Relaxed structures: Fm-3m SrF2(110) on P-4m2 HgCdTe2(100) [zincblende (110)]

4 cells of SrF2(110) on 3 of HgCdTe2(100), with [1-10] along [011]; the film is strained by −1.7% and −2.2% in the plane and +1.8% along its normal. The learned potential PET-MAD placed the film on the substrate, for up to three pairs of terminations. DFT then relaxed up to 6 Å on each side of the interface, with the rest of the substrate held and the rest of the film rigid, and the same atoms of each slab alone.

The interface (15 Cd, 72 F, 15 Hg, 36 Sr and 30 Te atoms), relaxed in r2SCAN+rVV10:
168
Lattice="4.6089 6.5552 0 -9.2178 6.5552 0 0 0 53.76" pbc="T T F"
Te -2.307 4.779 6.565
Te 2.302 4.779 6.565
Te -2.307 11.334 6.565
Hg -4.61 6.106 7.364
Hg -0.001 6.106 7.364
Hg -4.61 12.661 7.364
Cd -2.302 3.359 9.006
Cd 2.307 3.359 9.006
Cd -2.302 9.914 9.006
Te 0.002 1.704 9.108
Te -4.607 8.259 9.108
Te 0.002 8.259 9.108
Hg 0 0 11.388
Te -2.304 4.909 11.388
Te 2.304 4.909 11.388
Hg -4.609 6.555 11.388
Hg 0 6.555 11.388
Te -2.304 11.464 11.388
Te 0 1.646 13.692
Cd -2.304 3.278 13.692
Cd 2.304 3.278 13.692
Te -4.609 8.201 13.692
Te 0 8.201 13.692
Cd -2.304 9.833 13.692
Hg 0 0 15.997
Te -2.304 4.909 15.997
Te 2.304 4.909 15.997
Hg -4.609 6.555 15.997
Hg 0 6.555 15.997
Te -2.304 11.464 15.997
Te 0 1.646 18.301
Cd -2.304 3.278 18.301
Cd 2.304 3.278 18.301
Te -4.609 8.201 18.301
Te 0 8.201 18.301
Cd -2.304 9.833 18.301
Hg 0 0 20.606
Te -2.304 4.909 20.606
Te 2.304 4.909 20.606
Hg -4.609 6.555 20.606
Hg 0 6.555 20.606
Te -2.304 11.464 20.606
Te 0 1.646 22.91
Cd -2.304 3.278 22.91
Cd 2.304 3.278 22.91
Te -4.609 8.201 22.91
Te 0 8.201 22.91
Cd -2.304 9.833 22.91
Te -6.925 5.011 25.135
Te 2.291 4.967 25.147
Hg -0.094 6.554 25.207
Hg -0.034 0.111 25.29
Te -2.345 4.871 25.261
Hg -4.578 6.653 25.348
Cd -6.86 9.358 26.846
Cd -2.326 9.465 26.932
Cd -2.261 3.086 27.459
Te -0.019 8.07 27.56
Te 0.048 1.502 27.671
Te -4.576 8.083 27.78
F -2.325 3.977 29.491
Sr -2.102 6.326 30.543
F -2.067 8.747 30.529
F 2.535 5.385 30.592
F -4.422 10.4 30.608
F 0.205 2.211 30.738
F -4.295 5.372 30.73
F -6.746 7.099 30.657
Sr -6.674 9.51 30.729
Sr 0.195 9.541 30.656
Sr -4.407 12.822 30.693
F 0.145 7.136 30.783
F -1.033 5.313 32.529
F -3.149 2.267 32.592
Sr -5.52 6.244 32.621
Sr 1.374 6.235 32.6
F -3.163 7.075 32.638
Sr -3.217 9.53 32.585
F 1.444 3.786 32.743
F 3.697 7.028 32.719
F -5.53 8.712 32.697
F -0.897 10.308 32.689
F -3.242 11.995 32.684
Sr -0.834 2.917 32.766
F -4.367 5.423 34.729
Sr -2.063 6.24 34.716
F 0.265 7.041 34.681
F -2.068 8.699 34.736
Sr 0.246 9.516 34.743
F -4.318 10.31 34.744
F 0.262 2.126 34.777
F -2.022 3.767 34.77
F 2.535 5.427 34.755
F -6.634 7.04 34.751
Sr -6.629 9.512 34.779
Sr -4.347 12.761 34.767
Sr -0.892 2.95 36.822
F 1.431 3.762 36.821
F -0.909 5.417 36.822
Sr -5.501 6.227 36.822
Sr 1.412 6.227 36.822
F -3.178 7.039 36.821
F 3.735 7.039 36.821
F -5.518 8.694 36.822
F 1.395 8.694 36.822
Sr -3.196 9.505 36.822
F -0.874 10.317 36.821
F -3.214 11.972 36.822
F 0.243 2.139 38.899
F -2.026 3.762 38.899
F -4.366 5.417 38.899
F 2.547 5.417 38.899
Sr -2.044 6.227 38.9
F -6.635 7.039 38.899
F 0.279 7.039 38.899
F -2.062 8.694 38.899
Sr -6.653 9.505 38.9
Sr 0.26 9.505 38.9
F -4.33 10.317 38.899
Sr -4.349 12.783 38.9
Sr -0.892 2.95 40.977
F 1.431 3.762 40.977
F -0.909 5.417 40.977
Sr -5.501 6.227 40.977
Sr 1.412 6.227 40.977
F -3.178 7.039 40.977
F 3.735 7.039 40.977
F -5.518 8.694 40.977
F 1.395 8.694 40.977
Sr -3.196 9.505 40.977
F -0.874 10.317 40.977
F -3.214 11.972 40.977
Sr -2.043 6.227 43.034
Sr -6.652 9.505 43.034
Sr 0.261 9.505 43.034
Sr -4.348 12.782 43.034
F 0.242 2.14 43.065
F -2.019 3.757 43.065
F -4.367 5.418 43.065
F 2.547 5.418 43.065
F -6.628 7.034 43.065
F 0.285 7.034 43.065
F -2.062 8.696 43.065
F -4.324 10.312 43.065
F 1.432 3.76 45.108
F -0.908 5.417 45.106
F -3.177 7.037 45.108
F 3.736 7.037 45.108
F -5.517 8.694 45.106
F 1.397 8.694 45.106
F -0.873 10.315 45.108
F -3.212 11.972 45.106
Sr -0.892 2.948 45.186
Sr -5.501 6.226 45.186
Sr 1.413 6.226 45.186
Sr -3.196 9.503 45.186
Sr -2.043 6.225 47.063
Sr -6.651 9.502 47.063
Sr 0.262 9.502 47.063
Sr -4.347 12.78 47.063
F 0.305 2.092 47.193
F -2.078 3.8 47.195
F -4.304 5.37 47.193
F 2.609 5.37 47.193
F -6.687 7.077 47.195
F 0.227 7.077 47.195
F -1.999 8.647 47.193
F -4.382 10.355 47.195

The strained slab of Fm-3m SrF2(110) alone (72 F and 36 Sr atoms), relaxed in r2SCAN+rVV10:
108
Lattice="4.6089 6.5552 0 -9.2178 6.5552 0 0 0 30.24" pbc="T T F"
F 0.305 2.093 6.826
F -2.077 3.8 6.824
F -4.305 5.371 6.826
F 2.61 5.369 6.828
F -6.685 7.076 6.825
F 0.226 7.079 6.823
F -2 8.648 6.827
F -4.383 10.355 6.825
Sr -2.042 6.225 6.959
Sr -6.651 9.501 6.96
Sr 0.262 9.503 6.959
Sr -4.345 12.78 6.959
Sr -0.891 2.948 8.83
Sr -5.5 6.225 8.833
Sr 1.414 6.225 8.829
Sr -3.195 9.504 8.831
F 1.432 3.759 8.912
F -0.906 5.416 8.913
F -3.176 7.037 8.913
F 3.737 7.037 8.912
F -5.515 8.693 8.914
F 1.398 8.693 8.913
F -0.872 10.314 8.913
F -3.211 11.971 8.914
F 0.241 2.141 10.958
F -2.02 3.758 10.958
F -4.367 5.418 10.958
F 2.546 5.418 10.958
Sr -2.043 6.227 10.988
F -6.63 7.036 10.958
F 0.283 7.036 10.958
F -2.062 8.696 10.958
Sr -6.652 9.505 10.988
Sr 0.261 9.504 10.988
F -4.326 10.313 10.959
Sr -4.348 12.782 10.988
Sr -0.892 2.95 13.044
F 1.431 3.762 13.043
F -0.909 5.417 13.044
Sr -5.501 6.227 13.044
Sr 1.412 6.227 13.044
F -3.178 7.039 13.043
F 3.735 7.039 13.043
F -5.518 8.694 13.044
F 1.395 8.694 13.044
Sr -3.196 9.505 13.044
F -0.874 10.317 13.043
F -3.214 11.972 13.044
F 0.243 2.139 15.121
F -2.026 3.762 15.121
F -4.366 5.417 15.121
F 2.547 5.417 15.121
Sr -2.044 6.227 15.122
F -6.635 7.039 15.121
F 0.279 7.039 15.121
F -2.062 8.694 15.121
Sr -6.653 9.505 15.122
Sr 0.26 9.505 15.122
F -4.33 10.317 15.121
Sr -4.349 12.783 15.122
Sr -0.892 2.95 17.2
F 1.431 3.762 17.199
F -0.909 5.417 17.199
Sr -5.501 6.227 17.2
Sr 1.412 6.227 17.2
F -3.178 7.039 17.199
F 3.735 7.039 17.199
F -5.518 8.694 17.199
F 1.395 8.694 17.199
Sr -3.196 9.505 17.2
F -0.874 10.317 17.199
F -3.214 11.972 17.199
F 0.242 2.14 19.287
F -2.019 3.757 19.287
F -4.367 5.418 19.287
F 2.547 5.418 19.287
Sr -2.043 6.227 19.256
F -6.628 7.034 19.287
F 0.285 7.034 19.287
F -2.062 8.696 19.287
Sr -6.652 9.505 19.256
Sr 0.261 9.505 19.256
F -4.324 10.312 19.287
Sr -4.348 12.782 19.256
F 1.432 3.76 21.33
F -0.908 5.417 21.328
F -3.177 7.037 21.33
F 3.736 7.037 21.33
F -5.517 8.694 21.328
F 1.397 8.694 21.328
F -0.873 10.315 21.33
F -3.212 11.972 21.328
Sr -0.892 2.948 21.408
Sr -5.501 6.226 21.408
Sr 1.413 6.226 21.408
Sr -3.196 9.503 21.408
Sr -2.043 6.225 23.285
Sr -6.651 9.502 23.285
Sr 0.262 9.502 23.285
Sr -4.347 12.78 23.285
F 0.305 2.092 23.416
F -2.078 3.8 23.417
F -4.304 5.37 23.416
F 2.609 5.37 23.416
F -6.687 7.077 23.417
F 0.227 7.077 23.417
F -1.999 8.647 23.416
F -4.382 10.355 23.417

The interface (15 Cd, 72 F, 15 Hg, 36 Sr and 30 Te atoms), relaxed in r2SCAN+rVV10:
168
Lattice="4.6089 6.5552 0 -9.2178 6.5552 0 0 0 53.76" pbc="T T F"
Te 0.003 1.511 6.504
Te -4.606 8.066 6.504
Te 0.003 8.066 6.504
Cd -2.301 2.846 7.325
Cd -6.91 9.401 7.325
Cd -2.301 9.401 7.325
Hg 0.003 0.12 8.927
Hg -4.606 6.675 8.927
Hg 0.003 6.675 8.927
Te -6.912 4.975 9.096
Te -2.304 4.975 9.096
Te 2.305 4.975 9.096
Te 0 1.646 11.35
Cd -2.304 3.278 11.35
Cd 2.304 3.278 11.35
Te -4.609 8.201 11.35
Te 0 8.201 11.35
Cd -2.304 9.833 11.35
Hg 0 0 13.654
Te -2.304 4.909 13.654
Te 2.304 4.909 13.654
Hg -4.609 6.555 13.654
Hg 0 6.555 13.654
Te -2.304 11.464 13.654
Te 0 1.646 15.959
Cd -2.304 3.278 15.959
Cd 2.304 3.278 15.959
Te -4.609 8.201 15.959
Te 0 8.201 15.959
Cd -2.304 9.833 15.959
Hg 0 0 18.263
Te -2.304 4.909 18.263
Te 2.304 4.909 18.263
Hg -4.609 6.555 18.263
Hg 0 6.555 18.263
Te -2.304 11.464 18.263
Te 0 1.646 20.567
Cd -2.304 3.278 20.567
Cd 2.304 3.278 20.567
Te -4.609 8.201 20.567
Te 0 8.201 20.567
Cd -2.304 9.833 20.567
Hg 0 0 22.872
Te -2.304 4.909 22.872
Te 2.304 4.909 22.872
Hg -4.609 6.555 22.872
Hg 0 6.555 22.872
Te -2.304 11.464 22.872
Te 0.011 1.678 25.142
Te -4.603 8.263 25.136
Te -0.017 8.266 25.143
Cd -2.295 3.322 25.218
Cd 2.309 3.347 25.247
Cd -2.319 9.946 25.29
Hg -4.674 6.13 26.916
Hg 0.006 6.107 26.879
Hg -4.59 12.625 26.876
Te -2.335 4.795 27.595
Te 2.297 4.783 27.64
Te -2.3 11.319 27.751
F -3.789 5.566 30.647
F 0.772 7.242 30.594
F -6.129 7.263 30.635
F -1.465 8.836 30.649
F 0.825 2.277 30.667
F -1.533 3.988 30.75
F 3.164 5.583 30.705
F -3.852 10.533 30.671
Sr -3.798 3.128 30.759
Sr -8.401 6.416 30.799
Sr -1.504 6.41 30.79
Sr -6.123 9.69 30.777
F -2.684 2.308 32.738
Sr -0.347 3.131 32.685
F -4.936 3.939 32.73
F 1.97 3.944 32.748
F -7.271 5.598 32.748
Sr -4.955 6.408 32.658
Sr 1.956 6.413 32.665
F -2.638 7.222 32.746
F -4.978 8.872 32.743
Sr -2.653 9.686 32.657
F -0.325 0.67 32.764
F -0.357 5.615 32.755
F 0.788 2.321 34.801
Sr -3.808 3.132 34.808
F -1.483 3.941 34.791
F -3.827 5.6 34.785
F 3.087 5.6 34.788
Sr -8.412 6.408 34.818
Sr -1.501 6.411 34.815
F -6.087 7.217 34.787
F 0.824 7.221 34.795
F -1.523 8.879 34.785
Sr -6.107 9.686 34.811
F -3.782 10.495 34.786
F -0.331 0.665 36.865
F -2.671 2.321 36.865
Sr -0.349 3.131 36.866
F -4.94 3.943 36.865
F 1.974 3.943 36.865
F -7.28 5.598 36.865
F -0.366 5.598 36.865
Sr -4.958 6.409 36.866
Sr 1.955 6.408 36.866
F -2.635 7.221 36.865
F -4.975 8.876 36.865
Sr -2.654 9.686 36.866
F 0.786 2.321 38.943
Sr -3.806 3.131 38.944
F -1.483 3.943 38.943
F -3.823 5.598 38.943
F 3.09 5.598 38.943
Sr -8.415 6.409 38.944
Sr -1.501 6.409 38.944
F -6.092 7.221 38.943
F 0.822 7.221 38.943
F -1.519 8.876 38.943
Sr -6.11 9.686 38.944
F -3.787 10.498 38.943
F -0.331 0.665 41.02
F -2.671 2.321 41.021
Sr -0.349 3.131 41.021
F -4.94 3.943 41.02
F 1.974 3.943 41.02
F -7.28 5.598 41.021
F -0.366 5.598 41.021
Sr -4.958 6.409 41.021
Sr 1.955 6.408 41.021
F -2.635 7.221 41.02
F -4.975 8.876 41.021
Sr -2.654 9.686 41.021
F 0.785 2.322 43.109
Sr -3.805 3.131 43.078
F -1.477 3.938 43.109
F -3.824 5.599 43.109
F 3.09 5.599 43.109
Sr -8.414 6.408 43.078
Sr -1.5 6.408 43.078
F -6.085 7.216 43.109
F 0.828 7.216 43.109
F -1.519 8.877 43.109
Sr -6.109 9.686 43.078
F -3.781 10.493 43.109
F -0.33 0.663 45.152
F -2.669 2.32 45.15
Sr -0.349 3.129 45.23
F -4.939 3.941 45.152
F 1.975 3.941 45.152
F -7.278 5.598 45.15
F -0.365 5.598 45.15
Sr -4.958 6.407 45.23
Sr 1.956 6.407 45.23
F -2.634 7.219 45.152
F -4.974 8.876 45.15
Sr -2.653 9.684 45.23
Sr -3.804 3.128 47.107
Sr -8.413 6.406 47.107
Sr -1.5 6.406 47.107
Sr -6.109 9.683 47.107
F 0.848 2.273 47.237
F -1.535 3.981 47.239
F -3.761 5.551 47.237
F 3.152 5.551 47.237
F -6.144 7.259 47.239
F 0.77 7.259 47.239
F -1.456 8.828 47.237
F -3.839 10.536 47.239
